Relaxed structures: Pm-3n Nb3Ge(111) on R-3m CsICl2(01-12)

3 cells of Nb3Ge(111) on 4 of CsICl2(01-12), with [11-2] along [2-1-10]; the film is strained by +0.0% and −0.8% in the plane and +0.4% along its normal. The learned potential PET-MAD placed the film on the substrate, for up to three pairs of terminations. DFT then relaxed up to 6 Å on each side of the interface, with the rest of the substrate held and the rest of the film rigid, and the same atoms of each slab alone.

The interface (40 Cl, 20 Cs, 24 Ge, 20 I and 72 Nb atoms), relaxed in r2SCAN+rVV10:
176
Lattice="0 12.4725 0 -10.8871 -6.2363 0 0 0 46.08" pbc="T T F"
Cl -9.669 -3.122 6.784
Cl -9.669 3.114 6.784
Cl -4.225 3.114 6.784
Cl -4.225 9.35 6.784
I -6.113 -3.116 8.45
I -6.113 3.12 8.45
I -0.669 3.12 8.45
I -0.669 9.356 8.45
Cs -8.837 0.006 8.617
Cs -3.393 0.006 8.617
Cs -8.837 6.242 8.617
Cs -3.393 6.242 8.617
Cl -8.033 -3.114 10.2
Cl -8.033 3.122 10.2
Cl -2.59 3.122 10.2
Cl -2.59 9.359 10.2
Cl -6.081 0.005 10.912
Cl -0.637 0.005 10.912
Cl -6.081 6.242 10.912
Cl -0.637 6.242 10.912
Cs -10.717 -3.118 12.614
I -7.995 0 12.614
I -2.551 0 12.614
Cs -10.717 3.118 12.614
Cs -5.273 3.118 12.614
I -7.995 6.236 12.614
I -2.551 6.236 12.614
Cs -5.273 9.354 12.614
Cl -9.909 0 14.302
Cl -4.465 0 14.302
Cl -9.909 6.236 14.302
Cl -4.465 6.236 14.302
Cl -7.952 -3.118 14.976
Cl -7.952 3.118 14.976
Cl -2.509 3.118 14.976
Cl -2.509 9.354 14.976
I -9.866 -3.118 16.664
Cs -7.144 0 16.664
Cs -1.701 0 16.664
I -9.866 3.118 16.664
I -4.423 3.118 16.664
Cs -7.144 6.236 16.664
Cs -1.701 6.236 16.664
I -4.423 9.354 16.664
Cl -6.337 -3.118 18.352
Cl -6.337 3.118 18.352
Cl -0.893 3.118 18.352
Cl -0.893 9.354 18.352
Cl -9.824 0 19.027
Cl -4.38 0 19.027
Cl -9.824 6.236 19.027
Cl -4.38 6.236 19.027
Cs -9.016 -3.118 20.715
I -6.294 0 20.715
I -0.85 0 20.715
Cs -9.016 3.118 20.715
Cs -3.572 3.118 20.715
I -6.294 6.236 20.715
I -0.85 6.236 20.715
Cs -3.572 9.354 20.715
Cl -8.21 0.013 22.418
Cl -2.786 0.047 22.412
Cl -8.223 6.211 22.425
Cl -2.778 6.207 22.406
Cl -5.911 -3.15 23.201
Cl -0.571 9.402 23.173
Cl -5.721 3.069 23.433
Cl -0.352 3.133 23.498
Cs 0.001 6.371 24.312
Cs -5.471 -0.156 24.406
Cs -5.443 6.288 24.361
Cs -0.062 12.417 24.387
I -3.15 2.766 26.076
Cl -6.864 -3.342 26.544
I -3.204 8.858 26.469
Cl -10.572 2.994 26.585
I -10.125 -2.994 26.838
I -6.695 3.325 26.835
Cl -1.679 5.695 27.265
Cl -3.738 -0.547 27.796
Nb -3.964 4.613 28.348
Nb -8.143 -4.626 28.446
Nb -4.566 1.774 28.409
Nb -7.672 -1.681 28.493
Nb -1.588 2.732 28.487
Nb -8.951 2.76 28.528
Nb -0.905 7.841 28.499
Nb -5.304 8.822 28.46
Nb -0.354 10.793 28.517
Ge -10.684 -5.393 29.375
Ge -7.055 0.866 29.351
Ge -3.468 7.095 29.506
Nb -5.237 -1.278 29.735
Nb -9.681 -2.711 29.811
Nb -2.529 0.471 29.826
Nb -6.075 3.567 29.772
Nb -1.588 5.008 29.833
Nb -6.196 6.635 29.82
Nb -2.398 9.739 29.803
Nb -9.787 0.43 29.853
Nb -8.899 4.993 29.892
Ge -3.408 3.002 30.635
Ge -7.026 -3.274 30.673
Ge -10.674 2.961 30.71
Nb -7.997 -0.719 31.342
Nb -5.187 0.878 31.337
Nb -7.944 2.496 31.359
Nb -0.695 2.501 31.365
Nb -4.384 5.506 31.391
Nb -8.794 7.129 31.36
Nb -1.528 7.116 31.374
Nb -4.323 8.766 31.377
Nb -0.743 11.754 31.361
Ge -10.675 -1.203 32.116
Ge -3.42 -1.171 32.11
Ge -7.052 5.035 32.142
Nb -8.88 -3.274 32.84
Nb -6.103 -1.679 32.821
Nb -9.747 1.38 32.822
Nb -2.494 1.378 32.815
Nb -5.24 2.957 32.835
Nb -2.486 4.541 32.817
Nb -9.749 4.564 32.846
Nb -6.112 7.625 32.825
Nb -1.635 9.214 32.832
Ge -10.675 -5.346 33.602
Ge -7.046 0.89 33.602
Ge -3.417 7.126 33.602
Nb -8.853 -1.203 34.333
Nb -4.316 0.387 34.329
Nb -7.973 3.491 34.334
Nb -0.715 3.491 34.334
Nb -5.224 5.033 34.333
Nb -7.945 6.623 34.329
Nb -0.687 6.623 34.329
Nb -4.344 9.727 34.334
Nb -1.595 11.269 34.333
Ge -7.045 -3.267 35.081
Ge -10.675 2.969 35.081
Ge -3.417 2.969 35.081
Nb -9.742 -3.759 35.823
Nb -6.127 -0.701 35.828
Nb -8.893 0.903 35.826
Nb -1.635 0.903 35.826
Nb -6.113 2.477 35.823
Nb -9.756 5.536 35.828
Nb -2.498 5.536 35.828
Nb -5.264 7.139 35.826
Nb -2.484 8.714 35.823
Ge -10.675 -1.186 36.508
Ge -3.417 -1.186 36.508
Ge -7.046 5.05 36.508
Nb -8.029 -1.71 37.331
Nb -4.286 1.36 37.333
Nb -8.834 3.035 37.334
Nb -1.576 3.035 37.334
Nb -4.4 4.526 37.331
Nb -7.915 7.596 37.333
Nb -0.657 7.596 37.333
Nb -5.205 9.271 37.334
Nb -0.771 10.762 37.331
Ge -10.675 -5.339 37.857
Ge -7.046 0.897 37.857
Ge -3.417 7.133 37.857
Nb -9.907 -2.805 38.708
Nb -5.221 -1.026 38.706
Nb -9.639 0.295 38.702
Nb -2.381 0.295 38.702
Nb -6.278 3.431 38.708
Nb -8.85 5.211 38.706
Nb -1.592 5.211 38.706
Nb -6.01 6.531 38.702
Nb -2.649 9.667 38.708
Ge -7.053 -3.254 39.305
Ge -10.682 2.982 39.305
Ge -3.424 2.982 39.305

The strained slab of Pm-3n Nb3Ge(111) alone (24 Ge and 72 Nb atoms), relaxed in r2SCAN+rVV10:
96
Lattice="0 12.4725 0 -10.8871 -6.2363 0 0 0 24" pbc="T T F"
Nb -8.083 -4.574 6.619
Nb -7.647 -1.749 6.618
Nb -4.454 1.662 6.619
Nb -9.037 2.702 6.62
Nb -1.779 2.702 6.62
Nb -4.018 4.488 6.619
Nb -0.825 7.898 6.619
Nb -5.408 8.938 6.62
Nb -0.389 10.724 6.618
Ge -10.678 -5.362 7.321
Ge -7.049 0.874 7.321
Ge -3.42 7.11 7.321
Nb -9.656 -2.705 7.937
Nb -5.232 -1.332 7.947
Nb -9.877 0.412 7.938
Nb -2.619 0.411 7.938
Nb -6.027 3.532 7.936
Nb -8.861 4.904 7.947
Nb -1.603 4.904 7.947
Nb -6.248 6.648 7.938
Nb -2.398 9.768 7.936
Ge -7.046 -3.284 8.83
Ge -10.675 2.953 8.83
Ge -3.417 2.953 8.83
Nb -7.98 -0.716 9.401
Nb -5.193 0.865 9.394
Nb -7.966 2.472 9.4
Nb -0.708 2.471 9.4
Nb -4.351 5.52 9.401
Nb -8.822 7.101 9.394
Nb -1.564 7.101 9.394
Nb -4.337 8.708 9.4
Nb -0.722 11.756 9.401
Ge -10.674 -1.205 10.215
Ge -3.416 -1.205 10.215
Ge -7.045 5.031 10.215
Nb -8.893 -3.29 10.919
Nb -6.122 -1.687 10.914
Nb -9.74 1.363 10.911
Nb -2.482 1.363 10.911
Nb -5.264 2.946 10.919
Nb -9.751 4.55 10.914
Nb -2.493 4.55 10.914
Nb -6.111 7.599 10.911
Nb -1.635 9.182 10.919
Ge -10.677 -5.359 11.676
Ge -7.048 0.878 11.676
Ge -3.419 7.114 11.676
Nb -8.854 -1.215 12.407
Nb -4.317 0.374 12.403
Nb -7.974 3.479 12.408
Nb -0.716 3.479 12.408
Nb -5.225 5.021 12.407
Nb -7.946 6.611 12.403
Nb -0.688 6.611 12.403
Nb -4.346 9.715 12.408
Nb -1.596 11.257 12.407
Ge -7.047 -3.28 13.155
Ge -10.676 2.957 13.155
Ge -3.418 2.957 13.155
Nb -9.743 -3.771 13.897
Nb -6.129 -0.713 13.902
Nb -8.894 0.891 13.9
Nb -1.636 0.891 13.9
Nb -6.114 2.465 13.897
Nb -9.758 5.524 13.902
Nb -2.5 5.524 13.902
Nb -5.265 7.127 13.9
Nb -2.485 8.701 13.897
Ge -10.677 -1.198 14.582
Ge -3.419 -1.198 14.582
Ge -7.048 5.038 14.582
Nb -8.031 -1.722 15.405
Nb -4.288 1.348 15.406
Nb -8.835 3.022 15.408
Nb -1.577 3.022 15.408
Nb -4.402 4.514 15.405
Nb -7.917 7.584 15.406
Nb -0.659 7.584 15.406
Nb -5.206 9.259 15.408
Nb -0.773 10.75 15.405
Ge -10.677 -5.351 15.93
Ge -7.048 0.885 15.93
Ge -3.418 7.121 15.93
Nb -9.909 -2.818 16.782
Nb -5.223 -1.038 16.78
Nb -9.64 0.283 16.776
Nb -2.382 0.283 16.776
Nb -6.28 3.419 16.782
Nb -8.852 5.198 16.78
Nb -1.594 5.198 16.78
Nb -6.011 6.519 16.776
Nb -2.651 9.655 16.782
Ge -7.054 -3.266 17.379
Ge -10.683 2.97 17.379
Ge -3.425 2.97 17.379
